Relaxed surfaces of MnSbBO4 (Pnma)

Miller indices refer to the conventional cell with roughly a = 6.8 Å, b = 5.9 Å, c = 8.8 Å. A slab's termination, or an adsorbate's site, needn't be the most stable one. Unless it was free, the lattice is the bulk crystal's, which may come from another functional.

A (101) slab (8 B, 8 Mn, 32 O and 8 Sb atoms), relaxed in r2SCAN+U:
56
Lattice="5.8774 0 0 0 11.3823 0 0 0 26.7518" pbc="T T F"
O 3.192 1.643 6.967
O 5.624 1.643 6.967
Sb 1.469 0.788 7.576
B 4.408 1.411 7.658
O 4.408 0.988 8.954
O 1.47 1.899 9.21
Sb 1.469 4.089 9.427
O 4.408 5.531 9.872
B 4.408 4.216 10.167
O 3.225 3.48 10.332
O 5.591 3.48 10.331
O 4.408 8.36 10.543
Mn 2.97 1.255 10.56
Mn 5.847 1.255 10.56
Mn 3.006 6.945 10.716
Mn 5.811 6.945 10.716
O 1.469 5.5 10.92
O 1.469 8.366 10.922
B 1.469 9.717 10.876
O 0.288 10.468 10.867
O 2.651 10.468 10.867
Sb 4.408 9.851 11.813
O 4.408 0.732 11.96
O 1.469 1.647 12.096
O 3.231 6.161 12.728
O 5.585 6.161 12.728
Sb 1.469 5.118 13.088
B 1.469 1.093 13.315
B 4.408 5.867 13.437
Sb 4.408 1.843 13.664
O 0.293 0.799 14.024
O 2.646 0.799 14.024
O 4.408 5.313 14.656
O 1.469 6.228 14.792
Sb 1.47 8.492 14.939
O 4.408 1.46 15.832
O 4.408 9.976 15.83
O 3.227 7.875 15.884
O 5.589 7.875 15.884
B 4.408 8.626 15.876
Mn 0.067 0.015 16.035
Mn 2.872 0.015 16.035
Mn 0.03 5.706 16.192
Mn 2.908 5.705 16.191
O 1.469 9.983 16.209
O 0.286 3.48 16.421
O 2.652 3.48 16.42
B 1.469 2.744 16.585
O 1.469 1.429 16.879
Sb 4.408 2.871 17.325
O 4.408 5.061 17.542
O 1.469 5.972 17.798
B 1.469 5.549 19.094
Sb 4.408 6.172 19.176
O 0.253 5.317 19.785
O 2.686 5.318 19.785

A (100) slab (8 B, 8 Mn, 32 O and 8 Sb atoms), relaxed in r2SCAN+U:
56
Lattice="5.8774 0 0 0 8.9007 0 0 0 30.4366" pbc="T T F"
Sb 1.469 5.789 7.21
O 3.192 6.843 7.184
O 5.624 6.843 7.185
B 4.408 6.245 7.589
O 4.408 5.117 8.364
O 1.469 5.734 9.177
Mn 3.028 4.505 9.928
Mn 5.788 4.505 9.928
O 4.408 3.281 10.67
Sb 1.469 7.427 10.711
O 1.469 3.585 11.006
O 3.224 6.365 11.03
O 5.592 6.365 11.03
B 4.408 7.042 11.394
B 1.469 2.504 11.821
O 4.408 8.229 12.001
O 0.291 1.916 12.286
O 2.648 1.916 12.286
Sb 4.408 2.983 12.619
O 1.469 7.612 12.718
Mn 0 0.058 13.446
Mn 2.939 0.058 13.446
O 4.408 1.346 14.171
Sb 1.469 6.01 14.245
O 3.227 7.055 14.579
O 5.589 7.055 14.579
O 1.469 0.742 14.878
B 4.408 6.387 14.944
B 1.469 1.937 15.492
O 4.408 5.192 15.558
O 0.288 2.605 15.857
O 2.65 2.605 15.857
Sb 4.408 1.56 16.191
O 1.469 5.797 16.266
Mn 0 4.509 16.99
Mn 2.939 4.509 16.99
O 4.408 3.161 17.719
Sb 1.469 7.433 17.818
O 3.23 6.366 18.15
O 5.586 6.366 18.15
O 1.469 3.779 18.436
B 4.408 6.955 18.616
B 1.469 2.592 19.042
O 0.285 1.914 19.406
O 2.653 1.915 19.406
O 4.408 8.036 19.431
Sb 4.408 2.976 19.726
O 1.469 7.732 19.767
Mn 0.09 0.054 20.509
Mn 2.849 0.054 20.509
O 4.408 1.284 21.26
O 1.469 0.667 22.072
B 1.47 1.794 22.847
Sb 4.408 1.339 23.226
O 0.253 2.393 23.252
O 2.686 2.393 23.252

A (102) slab (12 B, 12 Mn, 48 O and 12 Sb atoms), relaxed in r2SCAN+U:
84
Lattice="5.8774 0 0 0 16.7498 0 0 0 25.5901" pbc="T T F"
O 3.212 4.379 7.456
O 5.645 4.385 7.458
Mn 2.24 15.853 7.733
O 2.777 13.934 7.867
O 0.492 14.179 8.132
B 4.427 4.441 8.178
B 1.573 13.302 8.218
Sb 1.488 3.847 8.379
O 4.537 12.041 8.438
O 4.193 15.982 8.504
O 1.374 0.595 8.627
O 1.537 12.03 8.642
O 4.452 9.112 8.765
Sb 1.514 7.622 8.869
Mn 5.867 10.714 9.059
Mn 3.113 10.764 9.054
Sb 4.564 13.918 9.089
O 1.496 5.533 9.436
O 4.427 4.559 9.539
B 4.451 7.998 9.524
Sb 4.331 0.791 9.781
O 1.537 9.459 9.787
B 1.365 0.192 9.92
O 3.27 7.369 9.94
O 5.635 7.382 9.949
O 0.17 16.687 10.587
O 2.556 16.726 10.619
Mn 2.992 5.391 10.934
Mn 5.867 5.391 10.933
O 3.273 10.734 11.23
O 5.627 10.689 11.233
O 0.269 3.403 11.842
O 2.63 3.42 11.884
Sb 1.521 9.845 11.911
O 4.356 1.307 12.019
B 4.448 10.66 11.994
B 1.446 2.749 12.239
O 1.497 6.225 12.27
O 4.426 5.265 12.448
Sb 1.459 13.645 12.665
O 4.367 15.16 12.683
Mn 2.89 0.004 12.807
Mn 5.829 -0.001 12.793
O 1.428 1.592 12.916
Sb 4.397 3.107 12.934
O 1.487 11.488 13.151
O 4.435 10.527 13.329
B 4.385 14.004 13.36
B 1.509 6.092 13.605
O 1.418 15.445 13.58
Sb 4.46 6.907 13.688
O 5.568 13.332 13.715
O 3.208 13.349 13.756
O 0.334 6.018 14.369
O 2.689 6.063 14.366
Mn 0.053 11.361 14.664
Mn 2.929 11.361 14.666
O 5.494 0.026 14.981
O 3.108 0.065 15.012
O 0.332 9.383 15.659
O 2.697 9.37 15.65
B 4.304 16.56 15.68
O 4.476 7.294 15.812
Sb 1.392 15.962 15.819
B 1.513 8.755 16.075
O 1.488 12.194 16.058
O 4.435 11.219 16.163
Sb 1.625 2.834 16.511
Mn 0.174 5.989 16.545
Mn 2.928 6.039 16.54
Sb 4.453 9.131 16.731
O 1.514 7.641 16.835
O 4.476 4.723 16.958
O 4.313 16.158 16.973
O 1.254 0.77 17.095
O 1.599 4.711 17.161
Sb 4.427 12.909 17.215
B 4.512 3.451 17.382
B 1.489 12.317 17.418
O 3.43 2.574 17.468
O 5.716 2.819 17.732
Mn 5.178 0.9 17.867
O 0.273 12.382 18.141
O 2.706 12.375 18.138
